Relaxed structures: Sb(0001) on V2C(110) (ζ-Fe2N structure)

The metal film is strained to fit the substrate, and the learned potential PET-MAD placed it. DFT then relaxed the substrate's upper half and the film's two nearest planes, with the rest of the film rigid.

The strained film alone (54 Sb atoms), relaxed in r2SCAN+rVV10:
54
Lattice="-7.2856 9.988 0 -7.2856 -9.988 0 0 0 31.826" pbc="T T F"
Sb -13.014 1.056 15.94
Sb -10.221 1.81 16.22
Sb -9.324 -3.891 16.35
Sb -2.579 3.196 16.482
Sb -7.232 -1.201 16.768
Sb -6.559 2.776 16.814
Sb -8.139 6.497 17.668
Sb -7.287 -7.416 17.833
Sb -5.255 -5.15 17.867
Sb -11.383 -2.607 17.881
Sb -3.429 -2.63 17.855
Sb -3.088 0.24 17.995
Sb -14.173 -0.36 18.132
Sb -9.59 -0.224 18.095
Sb -8.937 3.657 18.194
Sb -4.602 4.301 18.21
Sb -7.448 -3.496 18.523
Sb -5.904 0.6 18.601
Sb -7.846 -6.11 20.778
Sb -3.798 -5.001 20.778
Sb -10.274 -2.781 20.778
Sb -6.227 -1.671 20.778
Sb -2.179 -0.561 20.778
Sb -12.703 0.548 20.778
Sb -8.655 1.658 20.778
Sb -4.608 2.768 20.778
Sb -7.036 6.097 20.778
Sb -7.576 -8.7 22.288
Sb -10.005 -5.371 22.288
Sb -5.957 -4.261 22.288
Sb -12.433 -2.041 22.288
Sb -8.386 -0.931 22.288
Sb -4.338 0.178 22.288
Sb -10.814 2.398 22.288
Sb -6.766 3.508 22.288
Sb -9.195 6.837 22.288
Sb -5.687 -6.85 24.559
Sb -8.116 -3.521 24.559
Sb -4.068 -2.411 24.559
Sb -10.544 -0.191 24.559
Sb -6.497 0.918 24.559
Sb -2.449 2.028 24.559
Sb -8.925 4.248 24.559
Sb -4.878 5.357 24.559
Sb -7.306 8.687 24.559
Sb -7.846 -6.11 26.069
Sb -3.798 -5.001 26.069
Sb -10.274 -2.781 26.069
Sb -6.227 -1.671 26.069
Sb -2.179 -0.561 26.069
Sb -12.703 0.548 26.069
Sb -8.655 1.658 26.069
Sb -4.608 2.768 26.069
Sb -7.036 6.097 26.069

The substrate's slab alone (48 C and 96 V atoms), relaxed in r2SCAN+rVV10:
144
Lattice="-7.2856 9.988 0 -7.2856 -9.988 0 0 0 31.826" pbc="T T F"
V -6.988 -4.635 5.5
V -10.632 -2.856 5.5
V -3.346 -2.856 5.5
V -14.273 0.359 5.5
V -6.988 0.359 5.5
V -10.632 2.138 5.5
V -3.346 2.138 5.5
V -6.988 5.353 5.5
C -6.268 -6.311 5.989
C -9.911 -6.175 5.989
C -13.554 -1.317 5.989
C -6.268 -1.317 5.989
C -9.911 -1.181 5.989
C -2.626 -1.181 5.989
C -6.268 3.677 5.989
C -9.911 3.813 5.989
V -8.106 -7.03 6.362
V -4.463 -5.457 6.363
V -8.106 -2.036 6.362
V -11.749 -0.463 6.363
V -4.463 -0.463 6.363
V -8.106 2.958 6.362
V -4.463 4.532 6.363
V -8.106 7.952 6.362
C -7.427 -8.739 7.144
V -9.254 -4.608 7.074
C -11.069 -3.746 7.144
C -7.427 -3.745 7.144
C -3.784 -3.746 7.144
V -5.611 -2.884 7.074
V -9.254 0.386 7.074
V -1.969 0.386 7.074
C -11.069 1.248 7.144
C -7.427 1.249 7.144
C -3.784 1.248 7.144
V -12.897 2.11 7.074
V -5.611 2.11 7.074
V -9.254 5.38 7.074
C -7.427 6.243 7.144
V -5.611 7.104 7.074
V -6.658 -5.416 7.967
V -10.301 -2.076 7.968
V -3.015 -2.076 7.968
V -13.944 -0.422 7.967
V -6.658 -0.422 7.967
V -10.301 2.918 7.968
V -3.015 2.918 7.968
V -6.658 4.572 7.967
V -7.798 -7.873 8.883
V -4.155 -4.612 8.883
V -7.798 -2.879 8.883
V -11.441 0.382 8.883
V -4.155 0.382 8.883
V -7.798 2.115 8.883
V -4.155 5.376 8.883
V -7.798 7.109 8.883
V -5.213 -7.112 9.702
V -8.856 -5.373 9.702
V -12.499 -2.118 9.702
V -5.213 -2.118 9.702
V -8.856 -0.379 9.702
V -1.571 -0.379 9.702
V -5.213 2.876 9.702
V -8.856 4.615 9.702
C -7.049 -6.243 9.756
C -10.691 -1.249 9.756
C -7.048 -1.249 9.756
C -3.406 -1.249 9.756
C -10.691 3.746 9.756
C -7.049 3.746 9.756
C -3.406 3.745 9.756
C -7.048 8.739 9.756
C -8.194 -3.757 10.649
C -11.836 -3.734 10.649
C -4.551 -3.734 10.649
C -8.194 1.237 10.649
C -0.908 1.237 10.649
C -11.836 1.26 10.649
C -4.551 1.26 10.649
C -8.194 6.231 10.649
V -6.374 -4.618 10.709
V -10.016 -2.873 10.709
V -2.731 -2.873 10.709
V -13.659 0.376 10.709
V -6.374 0.376 10.709
V -10.016 2.121 10.709
V -2.731 2.121 10.709
V -6.374 5.37 10.709
V -7.437 -7.114 11.519
V -7.437 -2.12 11.519
V -11.08 -0.377 11.519
V -3.794 -0.377 11.519
V -7.437 2.874 11.519
V -11.08 4.617 11.519
V -3.794 4.617 11.519
V -7.437 7.868 11.519
V -8.577 -4.576 12.439
V -12.219 -2.915 12.44
V -4.933 -2.915 12.44
V -8.577 0.418 12.439
V -1.291 0.418 12.439
V -12.219 2.079 12.44
V -4.933 2.079 12.44
V -8.577 5.412 12.439
C -7.808 -6.246 13.259
V -5.982 -5.381 13.331
V -9.625 -2.11 13.331
V -2.339 -2.11 13.331
C -7.808 -1.252 13.259
C -11.45 -1.245 13.259
C -4.165 -1.245 13.259
V -13.268 -0.387 13.331
V -5.982 -0.387 13.331
V -9.625 2.884 13.331
V -2.339 2.884 13.331
C -11.45 3.749 13.259
C -7.808 3.742 13.259
C -4.165 3.749 13.259
V -5.982 4.607 13.331
C -7.808 8.736 13.259
V -7.122 -7.955 14.039
V -10.765 -4.531 14.039
V -3.479 -4.531 14.039
V -7.122 -2.961 14.039
V -10.765 0.463 14.039
V -3.479 0.463 14.039
V -7.122 2.033 14.039
V -7.122 7.027 14.039
C -5.318 -3.814 14.417
C -8.96 -3.678 14.416
C -12.603 1.18 14.417
C -5.318 1.18 14.417
C -8.96 1.316 14.416
C -1.675 1.316 14.416
C -5.318 6.174 14.417
C -8.96 6.31 14.416
V -8.238 -5.353 14.903
V -11.882 -2.139 14.904
V -4.597 -2.139 14.904
V -8.238 -0.358 14.903
V -0.953 -0.359 14.903
V -11.882 2.855 14.904
V -4.597 2.855 14.904
V -8.238 4.635 14.903

The strained film alone (54 Sb atoms), relaxed in r2SCAN+rVV10:
54
Lattice="-7.2856 9.988 0 -7.2856 -9.988 0 0 0 31.826" pbc="T T F"
Sb -8.472 -5.849 16.927
Sb -4.425 -4.739 16.927
Sb -10.901 -2.52 16.927
Sb -6.853 -1.41 16.927
Sb -2.806 -0.3 16.927
Sb -13.329 0.81 16.927
Sb -9.282 1.919 16.927
Sb -5.234 3.029 16.927
Sb -7.663 6.359 16.927
Sb -8.33 -8.395 18.426
Sb -10.759 -5.065 18.426
Sb -6.711 -3.956 18.426
Sb -2.664 -2.846 18.426
Sb -13.187 -1.736 18.426
Sb -9.14 -0.626 18.426
Sb -5.092 0.484 18.426
Sb -11.568 2.703 18.426
Sb -7.521 3.813 18.426
Sb -6.778 -6.507 20.904
Sb -9.207 -3.178 20.904
Sb -5.159 -2.068 20.904
Sb -1.112 -0.959 20.904
Sb -11.635 0.151 20.904
Sb -7.588 1.261 20.904
Sb -3.54 2.371 20.904
Sb -10.016 4.59 20.904
Sb -5.969 5.7 20.904
Sb -8.937 -5.768 22.414
Sb -4.889 -4.658 22.414
Sb -11.366 -2.438 22.414
Sb -7.318 -1.328 22.414
Sb -3.271 -0.219 22.414
Sb -13.794 0.891 22.414
Sb -9.747 2.001 22.414
Sb -5.699 3.111 22.414
Sb -8.127 6.44 22.414
Sb -7.048 -3.918 24.685
Sb -3.001 -2.808 24.685
Sb -9.477 -0.589 24.685
Sb -5.429 0.521 24.685
Sb -1.382 1.631 24.685
Sb -11.905 2.741 24.685
Sb -7.858 3.851 24.685
Sb -3.81 4.96 24.685
Sb -6.239 8.29 24.685
Sb -6.778 -6.507 26.195
Sb -9.207 -3.178 26.195
Sb -5.159 -2.068 26.195
Sb -1.112 -0.959 26.195
Sb -11.635 0.151 26.195
Sb -7.588 1.261 26.195
Sb -3.54 2.371 26.195
Sb -10.016 4.59 26.195
Sb -5.969 5.7 26.195
